Relaxed structures: P63/mmc Ti2AlC(0001) on P42/mnm MoO2(101)

13 cells of Ti2AlC(0001) on 4 of MoO2(101), with [2-750] along [10-1]; the film is strained by +3.1% and +1.9% in the plane and −1.2% along its normal. The learned potential PET-MAD placed the film on the substrate, for up to three pairs of terminations. DFT then relaxed up to 6 Å on each side of the interface, with the rest of the substrate held and the rest of the film rigid, and the same atoms of each slab alone.

The strained slab of P63/mmc Ti2AlC(0001) alone (26 Al, 26 C and 52 Ti atoms), relaxed in r2SCAN+rVV10:
104
Lattice="0 11.2157 0 -9.8239 -5.6079 0 0 0 25.6" pbc="T T F"
Ti -9.688 -5.495 7.214
Ti -8.933 -2.476 7.214
Ti -5.91 -1.613 7.214
Ti -2.887 -0.75 7.214
Ti -8.177 0.544 7.214
Ti -5.154 1.407 7.214
Ti -2.131 2.269 7.214
Ti -7.421 3.563 7.214
Ti -4.399 4.426 7.214
Ti -1.376 5.289 7.214
Ti -6.665 6.583 7.214
Ti -3.643 7.446 7.214
Ti -0.62 8.309 7.214
C -8.425 -4.201 8.274
C -7.669 -1.181 8.274
C -4.647 -0.319 8.274
C -1.624 0.544 8.274
C -6.914 1.838 8.274
C -3.891 2.701 8.274
C -0.868 3.564 8.274
C -9.181 3.995 8.274
C -6.158 4.858 8.274
C -3.135 5.721 8.274
C -0.113 6.583 8.274
C -5.402 7.877 8.274
C -2.38 8.74 8.274
Ti -7.167 -2.907 9.446
Ti -4.144 -2.044 9.446
Ti -9.434 -0.75 9.446
Ti -6.411 0.113 9.446
Ti -3.389 0.975 9.446
Ti -0.366 1.838 9.446
Ti -8.678 2.269 9.446
Ti -5.656 3.132 9.446
Ti -2.633 3.995 9.446
Ti -7.923 5.289 9.446
Ti -4.9 6.152 9.446
Ti -1.877 7.015 9.446
Ti -1.122 10.034 9.446
Al -9.682 -5.498 11.679
Al -8.926 -2.479 11.679
Al -5.903 -1.616 11.679
Al -2.881 -0.753 11.679
Al -8.17 0.541 11.679
Al -5.148 1.404 11.679
Al -2.125 2.267 11.679
Al -7.415 3.561 11.679
Al -4.392 4.423 11.679
Al -1.369 5.286 11.679
Al -6.659 6.58 11.679
Al -3.636 7.443 11.679
Al -0.614 8.306 11.679
Ti -7.165 -2.908 13.898
Ti -4.143 -2.045 13.898
Ti -9.432 -0.751 13.898
Ti -6.41 0.112 13.898
Ti -3.387 0.975 13.898
Ti -0.364 1.837 13.898
Ti -8.677 2.269 13.898
Ti -5.654 3.131 13.898
Ti -2.631 3.994 13.898
Ti -7.921 5.288 13.898
Ti -4.898 6.151 13.898
Ti -1.876 7.014 13.898
Ti -1.12 10.034 13.898
C -8.423 -4.202 15.028
C -7.668 -1.183 15.028
C -4.645 -0.32 15.028
C -1.622 0.543 15.028
C -6.912 1.837 15.028
C -3.889 2.7 15.028
C -0.866 3.563 15.028
C -9.179 3.994 15.028
C -6.156 4.857 15.028
C -3.133 5.719 15.028
C -0.111 6.582 15.028
C -5.401 7.876 15.028
C -2.378 8.739 15.028
Ti -9.683 -5.496 16.171
Ti -8.927 -2.476 16.171
Ti -5.904 -1.614 16.171
Ti -2.882 -0.751 16.171
Ti -8.171 0.543 16.171
Ti -5.149 1.406 16.171
Ti -2.126 2.269 16.171
Ti -7.416 3.563 16.171
Ti -4.393 4.426 16.171
Ti -1.37 5.288 16.171
Ti -6.66 6.583 16.171
Ti -3.637 7.445 16.171
Ti -0.615 8.308 16.171
Al -7.162 -2.906 18.374
Al -4.139 -2.043 18.374
Al -9.429 -0.749 18.374
Al -6.406 0.114 18.374
Al -3.383 0.976 18.374
Al -0.361 1.839 18.374
Al -8.673 2.27 18.374
Al -5.65 3.133 18.374
Al -2.628 3.996 18.374
Al -7.917 5.29 18.374
Al -4.895 6.153 18.374
Al -1.872 7.016 18.374
Al -1.116 10.035 18.374
